Relaxed structures: Fm-3m LiF(100) on F-43m ScNiSb(100)

5 cells of LiF(100) on 2 of ScNiSb(100), with [031] along [001]; the film is strained by −3.3% and −3.3% in the plane and +2.6% along its normal. The learned potential PET-MAD placed the film on the substrate, for up to three pairs of terminations. DFT then relaxed up to 6 Å on each side of the interface, with the rest of the substrate held and the rest of the film rigid, and the same atoms of each slab alone.

The interface (45 F, 45 Li, 16 Ni, 16 Sb and 16 Sc atoms), relaxed in r2SCAN+rVV10:
138
Lattice="4.2891 4.2891 0 -4.2891 4.2891 0 0 0 56" pbc="T T F"
Ni 0.002 6.431 7.022
Sb -0.002 0.063 8.136
Sb -0.002 4.222 8.142
Sc -2.136 2.144 8.267
Sc 2.133 2.144 8.266
Ni -2.144 4.288 9.752
Ni 2.146 4.287 9.752
Sc 0 4.291 11.221
Sc 0.001 8.575 11.221
Sb -2.142 2.142 11.253
Sb 2.139 2.143 11.253
Ni 0 2.145 12.738
Ni 0 6.434 12.738
Sb 0 0 14.255
Sc -2.145 2.145 14.255
Sc 2.145 2.145 14.255
Sb 0 4.289 14.255
Ni -2.145 4.289 15.771
Ni 2.145 4.289 15.771
Sc 0 0 17.288
Sb -2.145 2.145 17.288
Sb 2.145 2.145 17.288
Sc 0 4.289 17.288
Ni 0 2.145 18.804
Ni 0 6.434 18.804
Sb 0 0 20.321
Sc -2.145 2.145 20.321
Sc 2.145 2.145 20.321
Sb 0 4.289 20.321
Ni -2.145 4.289 21.837
Ni 2.145 4.289 21.837
Sc 0 0 23.354
Sb -2.145 2.145 23.354
Sb 2.145 2.145 23.354
Sc 0 4.289 23.354
Ni 0 2.145 24.87
Ni 0 6.434 24.87
Sc -2.141 2.147 26.375
Sc 2.138 2.147 26.387
Sb -0.004 4.293 26.393
Sb 4.288 4.288 26.358
Ni -2.138 4.31 27.867
Ni 2.129 4.281 27.871
Sc 4.26 4.274 29.316
Sb 2.085 6.463 29.385
Sc 0.037 4.343 29.494
Sb -2.122 6.418 29.453
Ni -0.052 2.047 30.6
F 0.361 4.536 31.938
Li 2.147 5.46 32.392
Li -0.434 6.321 32.389
Li 1.401 2.855 32.612
F -0.364 2.024 32.69
Li -1.312 3.729 32.655
F 3.033 3.78 32.651
F 1.282 7.127 32.737
Li -3.8 4.564 32.826
F -2.086 5.427 32.802
Li -0.414 2.013 34.743
F 1.302 2.906 34.712
F -1.232 3.728 34.727
Li 3.024 3.724 34.701
F 2.158 5.426 34.736
Li -2.093 5.46 34.731
Li 1.313 7.126 34.705
F -3.833 4.587 34.764
F -0.391 6.291 34.772
Li 0.458 4.604 34.898
F -0.399 2.018 36.798
Li 1.319 2.864 36.816
Li -1.272 3.727 36.812
F 3.024 3.732 36.811
Li -3.834 4.582 36.786
F 0.455 4.586 36.824
F -2.116 5.446 36.8
Li 2.181 5.447 36.824
Li -0.405 6.318 36.818
F 1.318 7.157 36.809
Li -0.403 2.015 38.851
F 1.313 2.873 38.851
F -1.261 3.731 38.851
Li 3.029 3.731 38.851
F -3.834 4.589 38.851
Li 0.455 4.589 38.851
Li -2.118 5.447 38.851
F 2.171 5.447 38.851
F -0.403 6.304 38.851
Li 1.313 7.162 38.851
F -0.403 2.015 40.886
Li 1.313 2.873 40.886
Li -1.261 3.731 40.886
F 3.029 3.731 40.886
Li -3.834 4.589 40.886
F 0.455 4.589 40.886
F -2.118 5.447 40.886
Li 2.171 5.447 40.886
Li -0.403 6.304 40.886
F 1.313 7.162 40.886
Li -0.403 2.015 42.921
F 1.313 2.873 42.921
F -1.261 3.731 42.921
Li 3.029 3.731 42.921
F -3.834 4.589 42.921
Li 0.455 4.589 42.921
Li -2.118 5.447 42.921
F 2.171 5.447 42.921
F -0.403 6.304 42.921
Li 1.313 7.162 42.921
F -0.403 2.015 44.956
Li 1.313 2.873 44.956
Li -1.261 3.731 44.956
F 3.029 3.731 44.956
Li -3.834 4.589 44.956
F 0.455 4.589 44.956
F -2.118 5.447 44.956
Li 2.171 5.447 44.956
Li -0.403 6.304 44.956
F 1.313 7.162 44.956
Li -0.4 2.016 47.003
F 1.316 2.873 46.999
F -1.258 3.731 46.999
Li 3.031 3.731 47.003
F -3.831 4.589 46.999
Li 0.458 4.589 47.003
Li -2.116 5.447 47.003
F 2.174 5.447 46.999
F -0.4 6.305 46.999
Li 1.316 7.163 47.003
Li 1.315 2.872 48.987
Li -1.258 3.729 48.987
Li -3.832 4.587 48.987
Li 2.173 5.445 48.987
Li -0.4 6.303 48.987
F -0.399 2.016 49.069
F 3.032 3.732 49.069
F 0.459 4.59 49.069
F -2.115 5.447 49.069
F 1.317 7.163 49.069

The strained slab of Fm-3m LiF(100) alone (45 F and 45 Li atoms), relaxed in r2SCAN+rVV10:
90
Lattice="4.2891 4.2891 0 -4.2891 4.2891 0 0 0 30.24" pbc="T T F"
F -0.405 2.018 6.955
Li 1.311 2.876 7.014
Li -1.262 3.734 7.013
F 3.027 3.733 6.955
Li -3.837 4.591 7.012
F 0.454 4.592 6.953
F -2.12 5.449 6.955
Li 2.168 5.449 7.015
Li -0.404 6.306 7.015
F 1.311 7.165 6.955
Li -0.405 2.018 8.998
F 1.311 2.876 9.011
F -1.263 3.734 9.011
Li 3.026 3.734 8.999
F -3.836 4.592 9.011
Li 0.452 4.591 9.006
Li -2.122 5.449 8.996
F 2.168 5.45 9.011
F -0.405 6.308 9.011
Li 1.31 7.166 8.997
F -0.406 2.019 11.048
Li 1.309 2.876 11.049
Li -1.265 3.734 11.049
F 3.025 3.735 11.048
Li -3.838 4.592 11.048
F 0.452 4.592 11.048
F -2.122 5.45 11.049
Li 2.168 5.45 11.049
Li -0.407 6.308 11.049
F 1.31 7.166 11.049
Li -0.407 2.019 13.085
F 1.309 2.877 13.085
F -1.265 3.735 13.085
Li 3.024 3.735 13.085
F -3.838 4.593 13.085
Li 0.451 4.593 13.085
Li -2.123 5.45 13.085
F 2.167 5.45 13.085
F -0.407 6.308 13.085
Li 1.309 7.166 13.085
F -0.407 2.019 15.12
Li 1.309 2.877 15.12
Li -1.265 3.735 15.12
F 3.024 3.735 15.12
Li -3.838 4.593 15.12
F 0.451 4.593 15.12
F -2.123 5.45 15.12
Li 2.167 5.45 15.12
Li -0.407 6.308 15.12
F 1.309 7.166 15.12
Li -0.407 2.019 17.155
F 1.309 2.877 17.155
F -1.265 3.735 17.155
Li 3.024 3.735 17.155
F -3.838 4.593 17.155
Li 0.451 4.593 17.155
Li -2.123 5.45 17.155
F 2.167 5.45 17.155
F -0.407 6.308 17.155
Li 1.309 7.166 17.155
F -0.407 2.019 19.189
Li 1.309 2.877 19.189
Li -1.265 3.735 19.189
F 3.024 3.735 19.189
Li -3.838 4.593 19.189
F 0.451 4.593 19.189
F -2.123 5.45 19.189
Li 2.167 5.45 19.189
Li -0.407 6.308 19.189
F 1.309 7.166 19.189
Li -0.404 2.019 21.237
F 1.311 2.877 21.233
F -1.262 3.735 21.233
Li 3.027 3.735 21.237
F -3.836 4.593 21.233
Li 0.454 4.593 21.237
Li -2.12 5.451 21.237
F 2.169 5.451 21.233
F -0.404 6.309 21.233
Li 1.311 7.167 21.237
Li 1.311 2.876 23.221
Li -1.262 3.733 23.221
Li -3.836 4.591 23.221
Li 2.169 5.449 23.221
Li -0.405 6.307 23.221
F -0.403 2.02 23.303
F 3.028 3.736 23.303
F 0.455 4.593 23.303
F -2.119 5.451 23.303
F 1.313 7.167 23.303
